Relaxed crystal structures

Mn3Fe5Co8 (Pm-3m), relaxed in r2SCAN:
{"group": "Pm-3m", "cell": {"a": 5.686}, "sites": [["Fe", "1a", 0, 0, 0], ["Fe", "1b", 0.5, 0.5, 0.5], ["Mn", "3c", 0, 0.5, 0.5], ["Fe", "3d", 0.5, 0, 0], ["Co", "8g", 0.2478, 0.2478, 0.2478]]}

Fe5Co8Si3 (Pm-3m), relaxed in r2SCAN:
{"group": "Pm-3m", "cell": {"a": 5.62}, "sites": [["Fe", "1a", 0, 0, 0], ["Fe", "1b", 0.5, 0.5, 0.5], ["Si", "3c", 0, 0.5, 0.5], ["Fe", "3d", 0.5, 0, 0], ["Co", "8g", 0.2511, 0.2511, 0.2511]]}

Mn2Fe3Co8Si3 (Pm-3m), relaxed in r2SCAN:
{"group": "Pm-3m", "cell": {"a": 5.619}, "sites": [["Mn", "1a", 0, 0, 0], ["Mn", "1b", 0.5, 0.5, 0.5], ["Si", "3c", 0, 0.5, 0.5], ["Fe", "3d", 0.5, 0, 0], ["Co", "8g", 0.2505, 0.2505, 0.2505]]}

Fe5Co8Al3 (Pm-3m), relaxed in r2SCAN:
{"group": "Pm-3m", "cell": {"a": 5.668}, "sites": [["Fe", "1a", 0, 0, 0], ["Fe", "1b", 0.5, 0.5, 0.5], ["Al", "3c", 0, 0.5, 0.5], ["Fe", "3d", 0.5, 0, 0], ["Co", "8g", 0.2471, 0.2471, 0.2471]]}

Fe5Co8Ga3 (Pm-3m), relaxed in r2SCAN:
{"group": "Pm-3m", "cell": {"a": 5.673}, "sites": [["Fe", "1a", 0, 0, 0], ["Fe", "1b", 0.5, 0.5, 0.5], ["Ga", "3c", 0, 0.5, 0.5], ["Fe", "3d", 0.5, 0, 0], ["Co", "8g", 0.2467, 0.2467, 0.2467]]}

Fe5Co8Ge3 (Pm-3m), relaxed in r2SCAN:
{"group": "Pm-3m", "cell": {"a": 5.702}, "sites": [["Fe", "1a", 0, 0, 0], ["Fe", "1b", 0.5, 0.5, 0.5], ["Ge", "3c", 0, 0.5, 0.5], ["Fe", "3d", 0.5, 0, 0], ["Co", "8g", 0.2482, 0.2482, 0.2482]]}

Mn3Fe5Co8 (P4/mmm), relaxed in r2SCAN:
{"group": "P4/mmm", "cell": {"a": 2.842, "c": 22.825}, "sites": [["Mn", "1a", 0, 0, 0], ["Fe", "2g", 0, 0, 0.125], ["Fe", "2g", 0, 0, 0.2498], ["Mn", "2g", 0, 0, 0.3748], ["Fe", "1b", 0, 0, 0.5], ["Co", "2h", 0.5, 0.5, 0.0656], ["Co", "2h", 0.5, 0.5, 0.1873], ["Co", "2h", 0.5, 0.5, 0.3089], ["Co", "2h", 0.5, 0.5, 0.4396]]}

Mn3Fe5Co8 (R-3m), relaxed in r2SCAN:
{"group": "R-3m", "cell": {"a": 4.021, "c": 39.393}, "sites": [["Mn", "3a", 0, 0, 0], ["Mn", "6c", 0, 0, 0.125], ["Fe", "6c", 0, 0, 0.2497], ["Fe", "6c", 0, 0, 0.3747], ["Fe", "3b", 0, 0, 0.5], ["Co", "6c", 0, 0, 0.0624], ["Co", "6c", 0, 0, 0.1876], ["Co", "6c", 0, 0, 0.3118], ["Co", "6c", 0, 0, 0.4366]]}
